Relaxed structures from a DFT study of the Σ13 (431)[-111] symmetric tilt grain boundary in rock-salt MgO

They can include metastable forms and reference structures, such as a clean host or a free molecule. Learned potentials proposed many of the starting structures, and made any amorphous part.

One form of the boundary (72 Mg and 72 O atoms), relaxed in r2SCAN:
144
Lattice="7.2811 0 0 2.427 6.1878 0 -2.4289 -0.4751 30.4831" pbc="T T T"
O 1.214 3.094 0
Mg 4.854 3.094 0
Mg 2.429 4.767 0.395
O 6.07 4.766 0.391
O 1.213 0.236 0.837
Mg 4.854 0.234 0.836
O 6.064 1.898 1.248
Mg 2.422 1.899 1.251
O 3.641 3.575 1.631
Mg 7.282 3.576 1.63
Mg 4.863 5.243 2.045
O 8.501 5.241 2.051
O 3.631 0.705 2.511
Mg 7.27 0.704 2.514
O 1.204 2.374 2.884
Mg 4.85 2.368 2.876
Mg 2.436 4.076 3.248
O 6.083 4.074 3.235
O 3.646 5.702 3.765
Mg 7.296 5.703 3.767
Mg 2.373 1.16 4.16
O 6.017 1.165 4.159
O 3.647 2.885 4.455
Mg 7.279 2.894 4.482
Mg 4.939 4.533 4.871
O 8.556 4.533 4.912
Mg -0.169 0 5.568
O 3.493 0.003 5.55
O 1.115 1.719 5.776
Mg 4.761 1.731 5.791
Mg 2.491 3.395 5.929
O 6.09 3.401 5.945
Mg 2.226 0.709 7.208
O 5.876 0.663 7.208
O 3.447 2.295 7.208
Mg 7.056 2.275 7.208
Mg 6.666 5.04 7.208
O 3.215 5.113 7.208
Mg 2.491 3.395 8.486
O 6.089 3.4 8.47
O 1.115 1.719 8.64
Mg 4.761 1.731 8.625
Mg -0.169 0 8.848
O 3.493 0.003 8.866
O 1.274 4.533 9.503
Mg 4.938 4.533 9.544
Mg 7.278 2.894 9.934
O 3.646 2.885 9.961
Mg 2.372 1.16 10.257
O 6.017 1.166 10.257
Mg 7.296 5.703 10.649
O 3.646 5.702 10.651
Mg 2.436 4.075 11.167
O 6.083 4.074 11.18
O 1.203 2.374 11.533
Mg 4.849 2.368 11.542
Mg -0.011 0.705 11.903
O 3.631 0.706 11.908
O 1.219 5.241 12.362
Mg 4.862 5.242 12.369
O 3.64 3.575 12.786
Mg 7.281 3.576 12.786
Mg 2.422 1.9 13.169
O 6.063 1.9 13.172
O 1.213 0.236 13.578
Mg 4.855 0.234 13.581
Mg 2.427 4.765 14.016
O 6.068 4.765 14.021
O 1.212 3.095 14.419
Mg 4.852 3.095 14.422
Mg -0.001 1.425 14.818
O 3.639 1.425 14.818
O -1.214 -0.238 15.242
Mg 2.426 -0.238 15.242
O 3.64 4.287 15.665
Mg 7.28 4.288 15.666
Mg 2.427 2.618 16.061
O 6.068 2.618 16.064
O 1.211 0.948 16.462
Mg 4.852 0.948 16.467
Mg 2.424 5.478 16.902
O 6.066 5.477 16.905
O 1.216 3.813 17.311
Mg 4.858 3.812 17.314
Mg -0.001 2.136 17.697
O 3.639 2.138 17.698
Mg 2.417 0.47 18.114
O 6.06 0.472 18.121
O 3.649 5.006 18.575
Mg 7.291 5.008 18.58
Mg 2.43 3.344 18.941
O 6.076 3.339 18.95
O 1.197 1.639 19.303
Mg 4.844 1.637 19.316
Mg -0.017 0.009 19.834
O 3.633 0.011 19.832
O 1.262 4.547 20.226
Mg 4.907 4.553 20.226
Mg 0.002 2.819 20.549
O 3.633 2.828 20.522
Mg 2.341 1.18 20.939
O 6.005 1.179 20.98
O 3.786 5.709 21.617
Mg 7.449 5.713 21.635
O 6.164 3.994 21.843
Mg 2.518 3.982 21.858
O 1.19 2.312 22.013
Mg 4.788 2.318 21.997
O 4.064 0.599 23.275
Mg 0.614 0.673 23.275
Mg 0.223 3.438 23.275
O 3.833 3.418 23.275
O 1.403 5.05 23.275
Mg 5.054 5.004 23.275
O 1.19 2.312 24.538
Mg 4.788 2.317 24.554
Mg 2.518 3.982 24.692
O 6.164 3.993 24.707
O 3.786 5.71 24.933
Mg 7.448 5.713 24.915
O -1.277 1.179 25.571
Mg 2.34 1.18 25.612
Mg 0.001 2.818 26.001
O 3.632 2.828 26.028
O 1.262 4.547 26.324
Mg 4.906 4.553 26.323
Mg -0.017 0.009 26.716
O 3.633 0.011 26.718
O 1.196 1.638 27.248
Mg 4.843 1.637 27.235
Mg 2.429 3.345 27.607
O 6.075 3.339 27.6
Mg 0.009 5.009 27.969
O 3.648 5.008 27.972
O -1.222 0.472 28.432
Mg 2.417 0.47 28.438
Mg -0.003 2.136 28.853
O 3.638 2.137 28.852
O 1.215 3.814 29.235
Mg 4.857 3.814 29.232
Mg 2.425 5.479 29.647
O 6.066 5.477 29.646
O 1.209 0.947 30.092
Mg 4.85 0.946 30.088

One form of the boundary (72 Mg and 72 O atoms), relaxed in r2SCAN:
144
Lattice="7.2811 0 0 2.427 6.1878 0 -0.0927 -2.7783 30.9907" pbc="T T T"
O 1.214 3.094 0
Mg 4.854 3.094 0
Mg 2.427 4.759 0.416
O 6.068 4.755 0.417
O 1.212 0.238 0.827
Mg 4.852 0.241 0.815
Mg 2.429 1.902 1.245
O 6.07 1.903 1.231
Mg 7.278 3.567 1.643
O 3.637 3.573 1.662
Mg 4.857 5.238 2.071
O 8.498 5.234 2.061
O 3.642 0.719 2.446
Mg 7.289 0.721 2.466
O 1.217 2.384 2.895
Mg 4.844 2.377 2.887
Mg 2.423 4.043 3.304
O 6.049 4.032 3.299
O 3.639 5.716 3.719
Mg 7.284 5.714 3.673
O 6.092 1.198 4.114
Mg 2.441 1.169 4.179
Mg 7.251 2.875 4.506
O 3.626 2.817 4.578
O 8.45 4.537 4.966
Mg 4.836 4.565 5.004
O 3.713 0.018 5.229
Mg 7.342 0.039 5.332
Mg 4.878 1.607 5.739
O 1.14 1.752 5.808
Mg 2.33 3.284 6.116
O 5.955 3.306 6.243
O 3.51 4.81 6.511
Mg 7.134 5.115 6.532
O 6.165 0.585 7.074
Mg 7.228 2.286 7.35
Mg 4.741 3.948 7.922
Mg 9.628 5.394 7.861
O 3.538 -0.713 7.989
O 8.356 3.902 7.97
O 3.566 2.316 8.463
Mg 2.547 0.609 8.881
Mg 7.077 4.813 9.355
O 3.483 5.135 9.385
Mg 2.287 3.329 9.634
O 5.925 3.305 9.769
O 1.193 1.657 10.126
Mg 4.691 1.833 10.107
O 3.638 0.084 10.59
Mg 7.344 0.052 10.692
Mg 4.775 4.566 10.947
O 8.423 4.592 10.891
Mg 7.211 2.844 11.301
O 3.554 2.921 11.401
O 6.026 1.205 11.734
Mg 2.399 1.243 11.798
O 1.183 -0.44 12.249
Mg 4.803 -0.432 12.177
Mg 2.366 4.071 12.611
O 6.019 4.081 12.602
Mg 4.807 2.428 13.016
O 8.436 2.417 13.009
O 3.601 0.761 13.447
Mg 7.237 0.757 13.459
O 6.022 -0.913 13.83
Mg 2.388 -0.917 13.856
Mg 7.231 3.609 14.239
O 3.591 3.607 14.271
Mg 2.382 1.941 14.672
O 6.02 1.941 14.659
O 1.169 0.279 15.095
Mg 4.807 0.278 15.08
Mg -0.046 -1.389 15.495
O 3.594 -1.389 15.495
Mg 4.809 3.132 15.911
O 8.446 3.131 15.895
O 3.595 1.468 16.332
Mg 7.233 1.468 16.319
O 6.024 -0.197 16.72
Mg 2.384 -0.2 16.752
Mg 7.228 4.327 17.135
O 3.594 4.322 17.16
O 6.015 2.649 17.544
Mg 2.378 2.652 17.532
O 1.18 0.992 17.981
Mg 4.809 0.982 17.975
O 3.597 -0.671 18.388
Mg 7.249 -0.661 18.38
O 8.433 3.85 18.741
Mg 4.813 3.842 18.813
Mg 7.216 2.166 19.193
O 3.589 2.205 19.257
O 6.061 0.488 19.59
Mg 2.405 0.566 19.69
Mg 4.84 -1.156 20.043
O 1.192 -1.183 20.099
Mg 2.272 3.357 20.298
O 5.977 3.325 20.4
Mg 4.924 1.577 20.884
O 8.423 1.753 20.865
O 3.69 0.104 21.222
Mg 7.328 0.08 21.357
O 6.133 -1.726 21.606
Mg 2.538 -1.403 21.636
Mg 7.069 2.801 22.11
O 6.049 1.093 22.528
O 1.26 -0.493 23.021
O 6.078 4.122 23.001
Mg -0.012 -1.984 23.13
Mg 4.875 -0.539 23.069
Mg 2.387 1.123 23.641
O 3.45 2.825 23.917
Mg 2.482 -1.706 24.459
O 6.106 -1.401 24.48
O 3.66 0.103 24.748
Mg 7.286 0.125 24.875
O 8.476 1.658 25.183
Mg 4.737 1.802 25.251
Mg 2.273 3.371 25.659
O 5.902 3.391 25.762
Mg 4.779 -1.155 25.986
O 1.166 -1.128 26.025
O 5.99 0.593 26.413
Mg 2.365 0.535 26.485
Mg 7.175 2.241 26.812
O 3.524 2.212 26.877
Mg 2.331 -2.304 27.318
O 5.977 -2.307 27.271
O 3.566 -0.623 27.692
Mg 7.192 -0.633 27.686
Mg 4.771 1.033 28.104
O 8.399 1.025 28.095
Mg 2.327 2.689 28.525
O 5.973 2.69 28.545
O 1.118 -1.824 28.93
Mg 4.758 -1.828 28.92
Mg 2.338 -0.157 29.348
O 5.978 -0.163 29.329
Mg 7.187 1.507 29.746
O 3.546 1.506 29.76
Mg 4.763 3.169 30.176
O 8.403 3.171 30.164
O 3.548 -1.345 30.574
Mg 7.189 -1.35 30.575

One form of the boundary (73 Mg and 73 O atoms), relaxed in r2SCAN:
146
Lattice="7.2811 0 0 2.427 6.1878 0 -0.1964 0.457 31.3339" pbc="T T T"
O 1.214 3.094 0
Mg 4.854 3.094 0
Mg 2.428 4.766 0.396
O 6.071 4.761 0.408
O 1.211 0.238 0.831
Mg 4.853 0.234 0.83
Mg 2.422 1.906 1.235
O 6.065 1.896 1.249
O 3.643 3.576 1.622
Mg 7.284 3.567 1.66
Mg 4.857 5.23 2.045
O 8.494 5.245 2.076
O 3.632 0.706 2.474
Mg 7.277 0.72 2.517
O 1.212 2.392 2.884
Mg 4.858 2.376 2.868
Mg 2.429 4.069 3.244
O 6.091 4.051 3.278
O 3.619 5.676 3.741
Mg 7.272 5.725 3.738
Mg 2.396 1.132 4.102
O 6.025 1.192 4.163
O 3.67 2.903 4.436
Mg 7.248 2.848 4.629
Mg 4.914 4.517 4.883
O 8.501 4.549 5.051
O 5.97 6.175 5.377
Mg 7.141 0.098 5.551
O 1.207 1.627 5.653
Mg 4.869 1.787 5.811
Mg 2.444 3.242 5.867
O 6.025 3.45 6.158
Mg 7.071 5.058 6.631
O 5.785 0.456 7.108
Mg 2.186 0.608 7.117
O 3.445 2.187 7.148
O 3.331 5.015 7.356
Mg 2.323 3.189 8.369
Mg 4.615 1.375 8.473
O 1.117 1.577 8.617
Mg 9.479 6.169 8.619
O 5.855 6.002 8.797
Mg 4.613 4.531 9.191
O 8.405 4.381 9.317
Mg 7.261 2.705 9.768
O 3.609 2.786 9.768
O 5.925 1.099 10.024
Mg 2.287 1.015 10.143
Mg 7.162 5.537 10.42
O 3.52 5.581 10.537
O 5.975 3.902 10.849
Mg 2.336 3.96 10.992
Mg 4.761 2.262 11.327
O 1.121 2.253 11.394
O 3.543 0.573 11.73
Mg 7.167 0.573 11.732
Mg 4.76 5.101 12.153
O 8.385 5.117 12.166
O 3.548 3.445 12.599
Mg 7.186 3.446 12.584
Mg 2.33 1.771 12.998
O 5.967 1.778 12.968
O 3.542 6.293 13.404
Mg 7.181 6.297 13.381
Mg 2.331 4.637 13.828
O 5.97 4.628 13.8
O 1.115 2.968 14.233
Mg 4.755 2.964 14.224
O 3.543 1.296 14.636
Mg 7.183 1.298 14.629
Mg 4.755 5.821 15.05
O 8.395 5.824 15.047
O 3.544 4.155 15.472
Mg 7.184 4.157 15.458
Mg 2.327 2.488 15.876
O 5.967 2.489 15.862
O 1.117 0.821 16.287
Mg 4.757 0.824 16.284
Mg 2.329 5.347 16.705
O 5.969 5.348 16.698
Mg 4.757 3.68 17.11
O 8.397 3.677 17.101
O 3.542 2.016 17.534
Mg 7.181 2.008 17.506
O 5.97 0.351 17.93
Mg 2.331 0.348 17.953
Mg 7.182 4.873 18.336
O 3.545 4.867 18.366
Mg 2.325 3.199 18.75
O 5.964 3.2 18.734
O 1.127 1.528 19.168
Mg 4.752 1.544 19.181
Mg 2.345 6.072 19.602
O 5.969 6.071 19.604
O 8.391 4.391 19.94
Mg 4.751 4.383 20.007
Mg 7.176 2.685 20.342
O 3.537 2.742 20.485
O 5.992 1.063 20.797
Mg 2.35 1.107 20.914
Mg 7.225 5.629 21.191
O 3.586 5.546 21.309
Mg 2.25 3.939 21.566
O 5.903 3.858 21.566
O 1.107 2.264 22.017
Mg 4.898 2.114 22.143
O 3.657 0.643 22.537
Mg 0.033 0.476 22.715
O 8.395 5.068 22.717
Mg 4.897 5.27 22.861
Mg 7.189 3.456 22.965
O 6.181 1.63 23.978
O 6.067 4.458 24.186
Mg 7.326 6.037 24.217
O 3.727 6.189 24.226
Mg 2.441 1.586 24.703
O 3.486 3.195 25.176
Mg 7.068 3.403 25.467
Mg 4.643 4.858 25.523
O 8.305 5.018 25.681
Mg 2.371 6.547 25.783
O 3.542 0.47 25.957
O 1.01 2.096 26.283
Mg 4.598 2.128 26.45
Mg 2.264 3.797 26.705
O 5.842 3.742 26.898
O 3.487 5.453 27.171
Mg 7.116 5.513 27.231
Mg 2.24 0.92 27.596
O 5.893 0.969 27.593
O 3.421 2.594 28.056
Mg 7.083 2.575 28.09
O 8.3 4.253 28.45
Mg 4.654 4.269 28.466
Mg 2.235 5.925 28.817
O 5.88 5.939 28.859
O 1.018 1.4 29.258
Mg 4.654 1.415 29.289
Mg 2.227 3.078 29.674
O 5.869 3.069 29.712
O 3.447 4.748 30.085
Mg 7.089 4.739 30.099
Mg 4.659 6.411 30.504
O 8.301 6.407 30.502
O 3.441 1.884 30.926
Mg 7.084 1.879 30.938
